Relaxed structures: BeAt2

In BeAt2, a fraction x of the Be atoms was replaced by Zn. Every composition used one cell of 12 atoms with 4 of these sites, and the atoms and the lattice relaxed.

BeAt2 (C2/c), relaxed in r2SCAN+D3(BJ) (our DFT code):
{"group": "C2/c", "cell": {"a": 8.759, "b": 11.654, "c": 6.181, "beta": 134.86}, "sites": [["At", "8f", 0.227, 0.1207, 0.2269], ["Be", "4e", 0, 0, 0.75]]}

BeAt2 (C2/c), relaxed in rVV10 (our DFT code):
{"group": "C2/c", "cell": {"a": 8.72, "b": 11.519, "c": 6.104, "beta": 134.37}, "sites": [["At", "8f", 0.2499, 0.3735, 0.7331], ["Be", "4e", 0, 0.25, 0.25]]}

BeAt2 (C2/c), relaxed in optPBE-vdW (VASP):
{"group": "C2/c", "cell": {"a": 8.926, "b": 11.822, "c": 6.299, "beta": 134.85}, "sites": [["At", "8f", 0.2237, 0.1195, 0.2236], ["Be", "4e", 0, 0, 0.75]]}

BeAt2 (started in C2/c), relaxed in HSE06+D3 (VASP):
{"group": "Ibam", "cell": {"a": 6.414, "b": 11.85, "c": 6.22}, "sites": [["At", "8j", 0.2174, 0.383, 0], ["Be", "4b", 0, 0.5, 0.25]]}

Be3ZnAt8 (C2), relaxed in rVV10 (our DFT code):
{"group": "C2", "cell": {"a": 8.864, "b": 11.506, "c": 8.87, "beta": 92.49}, "sites": [["At", "4c", 0.0063, 0.9997, 0.2611], ["At", "4c", 0.0182, 0.4986, 0.7409], ["At", "4c", 0.2383, 0.2464, 0.4958], ["At", "4c", 0.239, 0.255, 0.0206], ["Be", "2b", 0, 0.1227, 0.5], ["Be", "4c", 0.2437, 0.1249, 0.2558], ["Zn", "2a", 0, 0.628, 0]]}

Be3ZnAt8 (C2), relaxed in HSE06+D3 (VASP):
{"group": "C2", "cell": {"a": 9.048, "b": 11.844, "c": 9.053, "beta": 90.09}, "sites": [["At", "4c", 0.0137, 0.2435, 0.2307], ["At", "4c", 0.0263, 0.745, 0.7518], ["At", "4c", 0.2306, 0.0095, 0.0113], ["At", "4c", 0.247, 0.0022, 0.4709], ["Be", "2a", 0, 0.1266, 0], ["Be", "4c", 0.2437, 0.1251, 0.2432], ["Zn", "2b", 0, 0.6229, 0.5]]}

BeZnAt4 (C2), relaxed in r2SCAN+D3(BJ) (our DFT code):
{"group": "C2", "cell": {"a": 9.017, "b": 11.602, "c": 6.278, "beta": 134.09}, "sites": [["At", "4c", 0.2294, 0.6249, 0.9625], ["At", "4c", 0.2295, 0.8751, 0.4965], ["Be", "2b", 0, 0.75, 0.5], ["Zn", "2a", 0, 0.25, 0]]}

BeZnAt4 (C2), relaxed in rVV10 (our DFT code):
{"group": "C2", "cell": {"a": 8.995, "b": 11.461, "c": 6.166, "beta": 133.22}, "sites": [["At", "4c", 0.2268, 0.6216, 0.968], ["At", "4c", 0.2271, 0.8784, 0.486], ["Be", "2b", 0, 0.75, 0.5], ["Zn", "2a", 0, 0.25, 0]]}

BeZnAt4 (C2), relaxed in optPBE-vdW (VASP):
{"group": "C2", "cell": {"a": 9.215, "b": 11.759, "c": 6.393, "beta": 133.86}, "sites": [["At", "4c", 0.2271, 0.1259, 0.4576], ["At", "4c", 0.2274, 0.3741, 0.9968], ["Be", "2a", 0, 0.25, 0], ["Zn", "2b", 0, 0.7501, 0.5]]}

BeZnAt4 (C2), relaxed in HSE06+D3 (VASP):
{"group": "C2", "cell": {"a": 9.185, "b": 11.8, "c": 6.432, "beta": 134.43}, "sites": [["At", "4c", 0.2269, 0.1282, 0.4516], ["At", "4c", 0.2277, 0.3716, 0.0023], ["Be", "2a", 0, 0.2502, 0], ["Zn", "2b", 0, 0.7501, 0.5]]}

BeZn3At8 (C2), relaxed in rVV10 (our DFT code):
{"group": "C2", "cell": {"a": 9.023, "b": 11.643, "c": 9.037, "beta": 94.6}, "sites": [["At", "4c", 0.0021, 0.4939, 0.2539], ["At", "4c", 0.0083, 0.9955, 0.7331], ["At", "4c", 0.2327, 0.2504, 0.5103], ["At", "4c", 0.2449, 0.2601, 0.0004], ["Be", "2b", 0, 0.1226, 0.5], ["Zn", "2a", 0, 0.6277, 0], ["Zn", "4c", 0.2467, 0.125, 0.2524]]}

BeZn3At8 (C2), relaxed in HSE06+D3 (VASP):
{"group": "C2", "cell": {"a": 9.233, "b": 11.891, "c": 9.249, "beta": 92.45}, "sites": [["At", "4c", 0.0001, 0.0021, 0.7245], ["At", "4c", 0.0072, 0.5003, 0.7546], ["At", "4c", 0.2246, 0.2446, 0.5032], ["At", "4c", 0.2457, 0.7528, 0.9893], ["Be", "2b", 0, 0.1234, 0.5], ["Zn", "2a", 0, 0.6268, 0], ["Zn", "4c", 0.2467, 0.1251, 0.2547]]}

ZnAt2 (C2/c), relaxed in r2SCAN+D3(BJ) (our DFT code):
{"group": "C2/c", "cell": {"a": 9.108, "b": 11.836, "c": 6.249, "beta": 133.25}, "sites": [["At", "8f", 0.25, 0.3787, 0.7446], ["Zn", "4e", 0, 0.2501, 0.25]]}

ZnAt2 (C2/c), relaxed in rVV10 (our DFT code) (doubtful: it relaxed to a cell whose proportions differ from the given one's by over 8%):
{"group": "C2/c", "cell": {"a": 9.024, "b": 11.85, "c": 6.058, "beta": 132.09}, "sites": [["At", "8f", 0.2497, 0.3825, 0.7568], ["Zn", "4e", 0, 0.25, 0.25]]}

ZnAt2 (C2/c), relaxed in optPBE-vdW (VASP):
{"group": "C2/c", "cell": {"a": 9.336, "b": 12.027, "c": 6.36, "beta": 132.92}, "sites": [["At", "8f", 0.2499, 0.1218, 0.7428], ["Zn", "4e", 0, 0.25, 0.25]]}
